Relaxed structures: Al0.1875Ga0.8125P0.125Sb0.875/InAs0.875P0.125 on InAs(001)

Each layer is strained to the substrate's lattice, and an alloy is one quasirandom cell.

Bulk Al0.1875Ga0.8125P0.125Sb0.875, strained in its (001) plane (3 Al, 13 Ga, 2 P and 14 Sb atoms), relaxed in r2SCAN+rVV10:
32
Lattice="8.6069 0 0 0 8.6069 0 0 0 11.9667" pbc="T T T"
Ga 4.309 4.305 0.746
Ga 8.6 4.286 0.781
Ga 4.449 0.003 0.874
Al 8.428 0.019 0.924
Sb 2.176 0.018 2.272
P 6.411 0.029 2.301
Sb 2.178 4.276 2.275
Sb 6.429 4.295 2.278
Ga 6.432 6.599 3.631
Ga 6.323 2.033 3.735
Ga 2.165 6.452 3.735
Ga 2.306 2.14 3.84
P 4.331 2.13 5.182
Sb 8.598 2.135 5.183
Sb 4.323 6.464 5.214
Sb 8.582 6.474 5.186
Al 4.307 0.165 6.593
Ga 4.328 4.143 6.578
Al 0.002 0.007 6.736
Ga 8.593 4.298 6.687
Sb 2.19 0.027 8.199
Sb 6.423 0.023 8.198
Sb 2.179 4.275 8.191
Sb 6.434 4.27 8.178
Ga 6.458 2.155 9.728
Ga 6.429 6.442 9.685
Ga 2.179 6.477 9.727
Ga 2.149 2.129 9.768
Sb 4.33 2.128 11.261
Sb 8.58 2.126 11.268
Sb 4.332 6.482 11.26
Sb 8.579 6.477 11.253

A superlattice of the two layers (4 Al, 21 As, 20 Ga, 24 In, 7 P and 20 Sb atoms), relaxed in r2SCAN:
96
Lattice="8.6069 0 0 0 8.6069 0 0 0 36.0517" pbc="T T T"
Ga 4.316 4.304 0.717
Ga 4.448 0.003 0.84
Ga 8.588 4.249 0.787
Al 8.427 0.036 0.869
Sb 2.17 0.029 2.232
P 6.418 0.033 2.265
Sb 2.183 4.267 2.253
Sb 6.419 4.284 2.272
Ga 6.434 6.605 3.601
Ga 6.319 2.02 3.719
Ga 2.163 6.46 3.697
Ga 2.311 2.133 3.822
P 4.331 2.123 5.173
Sb 8.598 2.132 5.17
Sb 4.321 6.466 5.186
Sb 8.584 6.476 5.163
Al 4.306 0.158 6.585
Ga 4.327 4.144 6.564
Al 0.003 0.004 6.725
Ga 8.592 4.299 6.672
Sb 2.188 0.025 8.194
Sb 6.423 0.02 8.193
Sb 2.178 4.277 8.182
Sb 6.433 4.272 8.172
Ga 6.457 2.154 9.729
Ga 6.43 6.442 9.688
Ga 2.179 6.476 9.726
Ga 2.15 2.132 9.764
Sb 4.326 2.131 11.269
Sb 8.582 2.129 11.272
Sb 4.329 6.481 11.266
Sb 8.583 6.477 11.259
Ga 4.308 4.307 12.732
Ga 8.603 4.288 12.762
Ga 4.436 0.002 12.854
Al 8.435 0.022 12.898
Sb 2.172 0.019 14.277
P 6.413 0.032 14.264
Sb 2.177 4.278 14.27
Sb 6.434 4.295 14.264
Ga 6.442 6.615 15.606
Ga 6.325 2.019 15.72
Ga 2.148 6.45 15.75
Ga 2.322 2.145 15.851
P 4.356 2.123 17.163
Sb 8.59 2.128 17.163
Sb 4.34 6.47 17.184
Sb 8.559 6.483 17.188
In 4.312 0.129 18.798
In 4.393 4.164 18.775
In 0.006 0.019 18.945
In 8.515 4.287 18.906
As 2.182 4.273 20.287
As 2.198 0.034 20.383
As 6.423 0.03 20.391
P 6.419 4.266 20.378
In 2.193 6.43 21.833
In 6.417 6.408 21.827
In 2.15 2.182 21.905
In 6.459 2.193 21.901
As 0 6.445 23.328
As 0 2.166 23.431
As 4.306 2.167 23.419
As 4.307 6.444 23.402
In 4.306 0 24.921
In 0.002 4.34 24.928
In 4.304 4.309 24.941
In 8.605 8.576 24.911
As 2.154 4.322 26.455
As 6.455 4.323 26.456
As 2.154 8.592 26.453
As 6.454 8.592 26.454
In 2.152 2.16 27.96
In 6.455 2.157 27.96
In 2.196 6.451 28.008
In 6.411 6.454 28.009
As 0 2.171 29.486
As 4.303 2.166 29.493
As 0 6.442 29.483
P 4.303 6.441 29.49
In 4.303 8.559 30.947
In 8.604 0 30.972
In 8.586 4.31 31.039
In 4.321 4.351 31.008
P 6.449 4.321 32.47
As 2.153 8.592 32.482
As 6.45 8.593 32.473
As 2.155 4.319 32.559
In 6.439 2.199 33.919
In 2.156 2.113 34.031
In 6.473 6.411 33.967
In 2.129 6.495 34.076
As 4.344 2.13 35.516
As 8.554 2.123 35.512
As 4.345 6.481 35.526
As 8.558 6.468 35.609
